Relaxed structures: F-43m CuCl(100) on Pm-3m LaAlO3(100)

4 cells of CuCl(100) on 4 of LaAlO3(100), with [011] along [010]; the film is strained by +0.2% and +0.2% in the plane and −0.2% along its normal. The learned potential PET-MAD placed the film on the substrate, for up to three pairs of terminations. DFT then relaxed up to 6 Å on each side of the interface, with the rest of the substrate held and the rest of the film rigid, and the same atoms of each slab alone.

The interface (20 Al, 36 Cl, 36 Cu, 20 La and 60 O atoms), relaxed in r2SCAN+rVV10:
172
Lattice="7.5497 0 0 0 7.5497 0 0 0 56" pbc="T T F"
O 0.111 2.016 7.434
O 3.663 2.019 7.432
O 0.109 5.532 7.433
O 3.662 5.53 7.433
O 5.662 7.549 7.445
Al 5.663 1.917 7.487
O 5.663 3.774 7.534
Al 5.663 5.633 7.488
Al 1.887 1.713 7.593
Al 1.886 5.838 7.593
O 1.888 0 7.723
La 3.849 0.001 9.314
La 7.475 0.002 9.314
O 5.661 1.831 9.33
O 1.887 2.134 9.337
La 3.841 3.777 9.308
La 7.483 3.776 9.309
O 1.887 5.41 9.336
O 5.661 5.715 9.33
O 1.886 7.548 11.103
Al 1.888 1.913 11.22
O 3.782 1.868 11.218
Al 5.662 1.879 11.239
O 7.543 1.874 11.218
O 5.661 3.774 11.188
Al 1.888 5.634 11.22
O 3.781 5.678 11.217
Al 5.662 5.668 11.238
O 7.543 5.672 11.217
O 5.666 7.549 11.248
O 1.892 3.774 11.354
La 0 0 13.101
La 3.775 0 13.101
O 1.887 1.887 13.101
O 5.662 1.887 13.101
La 0 3.775 13.101
La 3.775 3.775 13.101
O 1.887 5.662 13.101
O 5.662 5.662 13.101
O 1.887 0 14.988
O 5.662 0 14.988
O 0 1.887 14.988
Al 1.887 1.887 14.988
O 3.775 1.887 14.988
Al 5.662 1.887 14.988
O 1.887 3.775 14.988
O 5.662 3.775 14.988
O 0 5.662 14.988
Al 1.887 5.662 14.988
O 3.775 5.662 14.988
Al 5.662 5.662 14.988
La 0 0 16.875
La 3.775 0 16.875
O 1.887 1.887 16.875
O 5.662 1.887 16.875
La 0 3.775 16.875
La 3.775 3.775 16.875
O 1.887 5.662 16.875
O 5.662 5.662 16.875
O 1.887 0 18.763
O 5.662 0 18.763
O 0 1.887 18.763
Al 1.887 1.887 18.763
O 3.775 1.887 18.763
Al 5.662 1.887 18.763
O 1.887 3.775 18.763
O 5.662 3.775 18.763
O 0 5.662 18.763
Al 1.887 5.662 18.763
O 3.775 5.662 18.763
Al 5.662 5.662 18.763
La 3.788 0.004 20.646
La 7.522 0.001 20.635
La 7.543 3.777 20.65
O 5.664 1.825 20.659
O 1.89 2.017 20.669
La 3.77 3.777 20.661
O 1.874 5.538 20.654
O 5.668 5.729 20.666
O 1.835 0.004 22.271
O 5.622 3.768 22.432
Al 1.887 5.697 22.527
O 3.759 5.716 22.528
Al 1.893 1.866 22.556
O 3.784 1.854 22.577
Al 5.657 1.92 22.57
O 7.542 1.934 22.585
Al 5.644 5.639 22.584
O 7.549 5.633 22.57
O 5.698 0.022 22.666
O 1.924 3.784 22.767
La 0.08 0.005 24.351
La 3.742 0.001 24.403
O 1.896 1.51 24.392
O 5.605 5.528 24.441
O 1.893 6.023 24.4
La 0.017 3.828 24.453
La 3.687 3.832 24.538
O 5.659 2.049 24.562
O 1.799 3.797 25.897
Cu 5.953 1.693 26.478
Cu 1.615 5.501 27.011
Cl 6.963 5.654 27.049
Cl 3.82 1.761 27.137
Cl 3.797 5.906 27.063
Cl 0.329 1.279 27.349
Cu 1.885 3.131 27.672
Cu 4.609 0.041 28.414
Cu 0.534 6.934 28.818
Cu 0.223 4.48 28.987
Cl 5.75 3.561 29.58
Cl 2.144 3.45 29.867
Cl 2.49 7.42 29.867
Cl 6.088 7.404 30.048
Cu 1.777 5.513 30.779
Cu 5.952 5.227 31.073
Cu 5.936 2.092 31.235
Cu 2.136 1.611 31.261
Cl 0.265 1.688 32.493
Cl 4.04 1.688 32.493
Cl 0.265 5.463 32.493
Cl 4.04 5.463 32.493
Cu 0.265 3.575 33.822
Cu 4.04 3.575 33.822
Cu 0.265 7.35 33.822
Cu 4.04 7.35 33.822
Cl 2.153 3.575 35.152
Cl 5.928 3.575 35.152
Cl 2.153 7.35 35.152
Cl 5.928 7.35 35.152
Cu 2.153 1.688 36.481
Cu 5.928 1.688 36.481
Cu 2.153 5.463 36.481
Cu 5.928 5.463 36.481
Cl 0.265 1.688 37.81
Cl 4.04 1.688 37.81
Cl 0.265 5.463 37.81
Cl 4.04 5.463 37.81
Cu 0.265 3.575 39.14
Cu 4.04 3.575 39.14
Cu 0.265 7.35 39.14
Cu 4.04 7.35 39.14
Cl 2.153 3.575 40.469
Cl 5.928 3.575 40.469
Cl 2.153 7.35 40.469
Cl 5.928 7.35 40.469
Cu 2.153 1.688 41.798
Cu 5.928 1.688 41.798
Cu 2.153 5.463 41.798
Cu 5.928 5.463 41.798
Cl 0.265 1.688 43.128
Cl 4.04 1.688 43.128
Cl 0.265 5.463 43.128
Cl 4.04 5.463 43.128
Cu 0.254 3.59 44.439
Cu 4.028 7.365 44.439
Cu 4.053 3.589 44.484
Cu 0.278 7.364 44.484
Cl 2.136 3.51 45.754
Cl 5.944 3.516 45.772
Cl 2.17 7.291 45.772
Cl 5.911 7.285 45.754
Cu 1.987 1.507 47.216
Cu 6.133 1.479 47.198
Cu 2.358 5.254 47.198
Cu 5.762 5.282 47.216
Cl 4.055 1.657 48.37
Cu 4.061 3.772 48.41
Cl 0.281 5.431 48.37
Cu 0.287 7.547 48.41
Cl 0.268 2.116 48.617
Cl 4.043 5.891 48.617

The strained slab of F-43m CuCl(100) alone (36 Cl and 36 Cu atoms), relaxed in r2SCAN+rVV10:
72
Lattice="7.5497 0 0 0 7.5497 0 0 0 34.56" pbc="T T F"
Cl 0.187 1.517 6.525
Cl 3.515 1.901 6.533
Cl 7.308 5.278 6.537
Cl 3.979 5.675 6.53
Cu 5.626 1.71 6.632
Cu 1.868 5.482 6.631
Cu 0.259 7.097 7.844
Cu 4.028 0.097 7.859
Cu 7.228 3.304 7.873
Cu 3.463 3.875 7.859
Cl 1.676 3.566 9.26
Cl 5.444 3.619 9.267
Cl 2.045 7.38 9.258
Cl 5.824 7.352 9.255
Cu 5.664 1.71 10.542
Cu 1.889 5.469 10.545
Cu 1.887 1.7 10.595
Cu 5.661 5.491 10.597
Cl 3.769 1.698 11.906
Cl 7.544 1.698 11.906
Cl 3.769 5.473 11.906
Cl 7.544 5.473 11.906
Cu 3.769 3.585 13.236
Cu 7.544 3.585 13.236
Cu 3.769 7.36 13.236
Cu 7.544 7.36 13.236
Cl 1.882 3.585 14.565
Cl 5.656 3.585 14.565
Cl 1.882 7.36 14.565
Cl 5.656 7.36 14.565
Cu 1.882 1.698 15.894
Cu 5.656 1.698 15.894
Cu 1.882 5.473 15.894
Cu 5.656 5.473 15.894
Cl 3.769 1.698 17.224
Cl 7.544 1.698 17.224
Cl 3.769 5.473 17.224
Cl 7.544 5.473 17.224
Cu 3.769 3.585 18.553
Cu 7.544 3.585 18.553
Cu 3.769 7.36 18.553
Cu 7.544 7.36 18.553
Cl 1.882 3.585 19.882
Cl 5.656 3.585 19.882
Cl 1.882 7.36 19.882
Cl 5.656 7.36 19.882
Cu 1.882 1.698 21.212
Cu 5.656 1.698 21.212
Cu 1.882 5.473 21.212
Cu 5.656 5.473 21.212
Cl 3.769 1.698 22.541
Cl 7.544 1.698 22.541
Cl 3.769 5.473 22.541
Cl 7.544 5.473 22.541
Cu 3.782 3.599 23.898
Cu 7.532 3.6 23.852
Cu 0.007 7.374 23.898
Cu 3.757 7.375 23.852
Cl 1.865 3.52 25.167
Cl 5.673 3.526 25.185
Cl 1.898 7.301 25.185
Cl 5.64 7.295 25.167
Cu 1.716 1.518 26.629
Cu 5.862 1.489 26.611
Cu 2.087 5.264 26.611
Cu 5.491 5.292 26.629
Cu 0.015 0.007 27.823
Cl 3.784 1.667 27.783
Cu 3.79 3.782 27.823
Cl 0.009 5.442 27.783
Cl 7.547 2.127 28.03
Cl 3.772 5.902 28.03

The interface (20 Al, 36 Cl, 36 Cu, 20 La and 60 O atoms), relaxed in r2SCAN+rVV10:
172
Lattice="7.5497 0 0 0 7.5497 0 0 0 57.6" pbc="T T F"
O 5.934 1.886 6.923
O 5.935 5.662 6.924
La 7.214 0.001 7.134
La 7.213 3.775 7.134
O 1.81 0 8.615
O 1.813 3.774 8.616
O 0.097 1.887 8.77
Al 5.506 1.888 8.767
O 0.097 5.66 8.769
Al 5.505 5.664 8.767
O 5.719 0 8.908
O 5.716 3.775 8.907
Al 1.943 1.887 8.953
O 3.734 1.888 9.008
Al 1.943 5.662 8.952
O 3.733 5.665 9.007
La 3.81 0.002 10.698
La 7.515 0.005 10.732
O 5.708 1.887 10.72
La 3.811 3.779 10.697
La 7.513 3.778 10.732
O 5.706 5.66 10.72
O 1.842 1.884 10.754
O 1.843 5.661 10.753
O 1.887 0 12.618
O 5.662 0 12.618
O 0 1.887 12.618
Al 1.887 1.887 12.618
O 3.775 1.887 12.618
Al 5.662 1.887 12.618
O 1.887 3.775 12.618
O 5.662 3.775 12.618
O 0 5.662 12.618
Al 1.887 5.662 12.618
O 3.775 5.662 12.618
Al 5.662 5.662 12.618
La 0 0 14.505
La 3.775 0 14.505
O 1.887 1.887 14.505
O 5.662 1.887 14.505
La 0 3.775 14.505
La 3.775 3.775 14.505
O 1.887 5.662 14.505
O 5.662 5.662 14.505
O 1.887 0 16.393
O 5.662 0 16.393
O 0 1.887 16.393
Al 1.887 1.887 16.393
O 3.775 1.887 16.393
Al 5.662 1.887 16.393
O 1.887 3.775 16.393
O 5.662 3.775 16.393
O 0 5.662 16.393
Al 1.887 5.662 16.393
O 3.775 5.662 16.393
Al 5.662 5.662 16.393
La 0 0 18.28
La 3.775 0 18.28
O 1.887 1.887 18.28
O 5.662 1.887 18.28
La 0 3.775 18.28
La 3.775 3.775 18.28
O 1.887 5.662 18.28
O 5.662 5.662 18.28
O 3.767 5.656 20.146
O 1.887 0 20.179
O 5.654 0 20.162
O 0 1.881 20.17
Al 1.877 1.888 20.17
O 3.768 1.894 20.173
Al 5.666 1.888 20.163
O 1.874 3.776 20.18
O 5.667 3.776 20.162
O 0.001 5.669 20.198
Al 1.881 5.663 20.173
Al 5.663 5.663 20.157
O 5.646 1.888 22.042
La 3.748 3.796 22.04
O 5.601 5.663 22.029
La 3.748 7.529 22.04
O 1.891 1.888 22.074
La 0.02 3.787 22.107
O 1.94 5.663 22.08
La 0.02 7.538 22.107
Al 5.674 1.888 23.84
Al 5.702 5.663 23.84
O 7.498 5.661 23.806
Al 1.824 1.889 23.946
O 7.511 1.891 23.944
O 1.946 3.781 23.881
O 1.943 7.546 23.881
O 5.553 0.011 24.046
O 5.548 3.765 24.047
Al 1.736 5.663 24.047
O 3.805 1.887 24.053
O 3.864 5.665 24.055
La 3.503 3.809 25.689
La 3.503 7.519 25.688
O 2.012 1.888 25.876
O 2.153 5.663 25.899
Cu 0.171 1.889 26.066
Cl 5.706 1.895 26.895
Cl 5.685 5.667 26.872
Cu 7.458 1.83 28.407
Cu 6.882 5.632 28.732
Cu 4.369 5.69 28.93
Cl 3.741 0.249 29.184
Cl 3.703 3.598 29.209
Cl 0.16 3.728 29.591
Cl 0.182 7.516 29.611
Cu 5.568 3.917 30.486
Cu 5.568 7.397 30.513
Cu 2.26 7.425 30.808
Cu 2.171 3.68 30.853
Cl 5.658 1.874 31.958
Cl 1.905 1.794 32.093
Cl 1.913 5.593 32.082
Cl 5.673 5.645 32.071
Cu 0.011 1.856 33.37
Cu 3.786 1.856 33.37
Cu 0.011 5.63 33.37
Cu 3.786 5.63 33.37
Cl 0.011 3.743 34.699
Cl 3.786 3.743 34.699
Cl 0.011 7.518 34.699
Cl 3.786 7.518 34.699
Cu 1.899 3.743 36.029
Cu 5.674 3.743 36.029
Cu 1.899 7.518 36.029
Cu 5.674 7.518 36.029
Cl 1.899 1.856 37.358
Cl 5.674 1.856 37.358
Cl 1.899 5.63 37.358
Cl 5.674 5.63 37.358
Cu 0.011 1.856 38.687
Cu 3.786 1.856 38.687
Cu 0.011 5.63 38.687
Cu 3.786 5.63 38.687
Cl 0.011 3.743 40.017
Cl 3.786 3.743 40.017
Cl 0.011 7.518 40.017
Cl 3.786 7.518 40.017
Cu 1.899 3.743 41.346
Cu 5.674 3.743 41.346
Cu 1.899 7.518 41.346
Cu 5.674 7.518 41.346
Cl 1.899 1.856 42.675
Cl 5.674 1.856 42.675
Cl 1.899 5.63 42.675
Cl 5.674 5.63 42.675
Cu 0.011 1.856 44.004
Cu 3.786 1.856 44.004
Cu 0.011 5.63 44.004
Cu 3.786 5.63 44.004
Cl 3.95 3.743 45.316
Cl 7.446 3.743 45.3
Cl 0.176 7.518 45.316
Cl 3.671 7.518 45.3
Cu 5.717 0.017 46.251
Cu 1.942 3.792 46.251
Cu 5.881 3.754 47.051
Cu 2.106 7.529 47.051
Cl 5.515 1.712 47.904
Cl 1.74 2.03 47.881
Cl 1.74 5.486 47.904
Cl 5.515 5.805 47.881
Cu 3.612 1.216 48.987
Cu 7.415 2.523 48.994
Cu 7.387 4.991 48.987
Cu 3.64 6.298 48.994
Cl 6.99 3.753 50.751
Cl 3.215 7.528 50.751

The strained slab of F-43m CuCl(100) alone (36 Cl and 36 Cu atoms), relaxed in r2SCAN+rVV10:
72
Lattice="7.5497 0 0 0 7.5497 0 0 0 38.4" pbc="T T F"
Cl 5.659 1.915 7.177
Cl 5.721 5.263 7.223
Cu 5.67 7.368 7.511
Cu 6.806 1.508 8.993
Cu 4.404 5.742 9.157
Cu 6.872 5.784 9.159
Cl 3.734 3.647 9.705
Cl 0.052 3.643 9.841
Cl 3.58 0.095 9.948
Cl 0.291 7.51 10.213
Cu 5.646 7.541 10.794
Cu 5.599 3.997 10.941
Cu 1.996 3.707 11.076
Cu 2.627 7.481 12.001
Cl 5.62 1.926 12.449
Cl 5.622 5.693 12.515
Cl 1.83 1.953 12.578
Cl 1.829 5.472 12.562
Cu 3.725 1.872 13.833
Cu 7.5 1.872 13.833
Cu 3.725 5.646 13.833
Cu 7.5 5.646 13.833
Cl 3.725 3.759 15.162
Cl 7.5 3.759 15.162
Cl 3.725 7.534 15.162
Cl 7.5 7.534 15.162
Cu 1.838 3.759 16.491
Cu 5.612 3.759 16.491
Cu 1.838 7.534 16.491
Cu 5.612 7.534 16.491
Cl 1.838 1.872 17.821
Cl 5.612 1.872 17.821
Cl 1.838 5.646 17.821
Cl 5.612 5.646 17.821
Cu 3.725 1.872 19.15
Cu 7.5 1.872 19.15
Cu 3.725 5.646 19.15
Cu 7.5 5.646 19.15
Cl 3.725 3.759 20.479
Cl 7.5 3.759 20.479
Cl 3.725 7.534 20.479
Cl 7.5 7.534 20.479
Cu 1.838 3.759 21.809
Cu 5.612 3.759 21.809
Cu 1.838 7.534 21.809
Cu 5.612 7.534 21.809
Cl 1.838 1.872 23.138
Cl 5.612 1.872 23.138
Cl 1.838 5.646 23.138
Cl 5.612 5.646 23.138
Cu 3.725 1.872 24.467
Cu 7.5 1.872 24.467
Cu 3.725 5.646 24.467
Cu 7.5 5.646 24.467
Cl 3.889 3.759 25.779
Cl 7.385 3.759 25.763
Cl 0.114 7.534 25.779
Cl 3.61 7.534 25.763
Cu 5.656 0.033 26.714
Cu 1.881 3.807 26.714
Cu 5.819 3.77 27.514
Cu 2.044 7.545 27.514
Cl 1.679 2.046 28.344
Cl 5.454 5.821 28.344
Cl 5.454 1.728 28.366
Cl 1.679 5.502 28.366
Cu 3.551 1.232 29.45
Cu 7.354 2.539 29.457
Cu 7.325 5.007 29.45
Cu 3.579 6.314 29.457
Cl 6.928 3.769 31.214
Cl 3.153 7.544 31.214

The interface (20 Al, 36 Cl, 36 Cu, 20 La and 60 O atoms), relaxed in r2SCAN+rVV10:
172
Lattice="7.5497 0 0 0 7.5497 0 0 0 57.6" pbc="T T F"
O 0.111 2.016 7.237
O 3.663 2.019 7.236
O 0.109 5.532 7.237
O 3.662 5.53 7.236
O 5.662 7.549 7.248
Al 5.663 1.917 7.291
O 5.663 3.774 7.337
Al 5.663 5.633 7.291
Al 1.887 1.713 7.396
Al 1.886 5.838 7.397
O 1.888 0 7.526
La 3.849 0.001 9.117
La 7.475 0.002 9.117
O 5.661 1.831 9.133
O 1.887 2.134 9.14
La 3.841 3.777 9.111
La 7.483 3.776 9.112
O 1.887 5.41 9.139
O 5.661 5.715 9.133
O 1.886 7.548 10.906
Al 1.888 1.913 11.023
O 3.782 1.868 11.021
Al 5.662 1.879 11.042
O 7.543 1.874 11.021
O 5.661 3.774 10.991
Al 1.888 5.634 11.023
O 3.781 5.678 11.021
Al 5.662 5.668 11.041
O 7.543 5.672 11.021
O 5.666 7.549 11.051
O 1.892 3.774 11.157
La 0 0 12.904
La 3.775 0 12.904
O 1.887 1.887 12.904
O 5.662 1.887 12.904
La 0 3.775 12.904
La 3.775 3.775 12.904
O 1.887 5.662 12.904
O 5.662 5.662 12.904
O 1.887 0 14.791
O 5.662 0 14.791
O 0 1.887 14.791
Al 1.887 1.887 14.791
O 3.775 1.887 14.791
Al 5.662 1.887 14.791
O 1.887 3.775 14.791
O 5.662 3.775 14.791
O 0 5.662 14.791
Al 1.887 5.662 14.791
O 3.775 5.662 14.791
Al 5.662 5.662 14.791
La 0 0 16.679
La 3.775 0 16.679
O 1.887 1.887 16.679
O 5.662 1.887 16.679
La 0 3.775 16.679
La 3.775 3.775 16.679
O 1.887 5.662 16.679
O 5.662 5.662 16.679
O 1.887 0 18.566
O 5.662 0 18.566
O 0 1.887 18.566
Al 1.887 1.887 18.566
O 3.775 1.887 18.566
Al 5.662 1.887 18.566
O 1.887 3.775 18.566
O 5.662 3.775 18.566
O 0 5.662 18.566
Al 1.887 5.662 18.566
O 3.775 5.662 18.566
Al 5.662 5.662 18.566
La 7.54 0.006 20.442
La 3.78 7.548 20.427
O 1.891 1.878 20.462
O 5.674 1.958 20.476
La 3.775 3.777 20.453
La 7.527 3.778 20.47
O 5.64 5.59 20.476
O 1.917 5.66 20.46
O 5.443 0.005 22.231
Al 1.904 1.88 22.342
O 1.67 3.768 22.323
Al 1.891 5.649 22.342
O 7.547 5.908 22.299
O 2.133 7.541 22.324
O 0.003 1.641 22.367
Al 5.679 1.89 22.405
O 3.793 2.114 22.379
O 3.785 5.424 22.429
Al 5.678 5.656 22.404
O 5.932 3.775 22.534
O 1.878 1.877 24.194
O 1.784 5.665 24.195
La 0 7.506 24.186
La 3.784 7.544 24.167
O 5.612 1.685 24.317
La 3.866 3.737 24.331
O 5.66 5.921 24.288
La 0.318 3.697 24.38
O 2.251 3.753 26.12
Cl 1.906 0.078 26.647
Cl 5.843 4.029 26.631
Cu 2.112 5.498 26.676
Cu 2.785 2.785 27.57
Cu 5.324 2.703 28.361
Cu 5.822 5.252 28.824
Cl 7.348 1.716 28.932
Cl 0.443 5.439 28.995
Cl 3.756 5.838 29.156
Cl 3.533 1.656 29.262
Cu 3.611 3.782 30.019
Cu 7.179 7.271 29.991
Cu 7.257 3.594 30.239
Cu 3.512 6.883 31.193
Cl 1.752 3.7 31.646
Cl 5.501 3.71 31.713
Cl 1.484 7.506 31.726
Cl 5.607 7.502 31.695
Cu 1.754 1.831 33.004
Cu 5.529 1.831 33.004
Cu 1.754 5.606 33.004
Cu 5.529 5.606 33.004
Cl 3.642 1.831 34.333
Cl 7.417 1.831 34.333
Cl 3.642 5.606 34.333
Cl 7.417 5.606 34.333
Cu 3.642 3.719 35.663
Cu 7.417 3.719 35.663
Cu 3.642 7.494 35.663
Cu 7.417 7.494 35.663
Cl 1.754 3.719 36.992
Cl 5.529 3.719 36.992
Cl 1.754 7.494 36.992
Cl 5.529 7.494 36.992
Cu 1.754 1.831 38.321
Cu 5.529 1.831 38.321
Cu 1.754 5.606 38.321
Cu 5.529 5.606 38.321
Cl 3.642 1.831 39.651
Cl 7.417 1.831 39.651
Cl 3.642 5.606 39.651
Cl 7.417 5.606 39.651
Cu 3.642 3.719 40.98
Cu 7.417 3.719 40.98
Cu 3.642 7.494 40.98
Cu 7.417 7.494 40.98
Cl 1.754 3.719 42.309
Cl 5.529 3.719 42.309
Cl 1.754 7.494 42.309
Cl 5.529 7.494 42.309
Cu 1.754 1.831 43.639
Cu 5.529 1.831 43.639
Cu 1.754 5.606 43.639
Cu 5.529 5.606 43.639
Cl 7.417 1.716 44.935
Cl 3.642 5.491 44.935
Cl 3.642 1.996 44.951
Cl 7.416 5.77 44.951
Cu 7.465 3.762 45.885
Cu 3.69 7.537 45.885
Cu 7.428 0.151 46.686
Cu 3.653 3.926 46.686
Cl 1.61 3.56 47.538
Cl 5.704 3.56 47.515
Cl 1.929 7.335 47.515
Cl 5.385 7.335 47.538
Cu 1.115 1.657 48.621
Cu 6.197 1.686 48.628
Cu 4.89 5.432 48.621
Cu 2.422 5.46 48.628
Cl 7.427 1.26 50.385
Cl 3.652 5.035 50.385
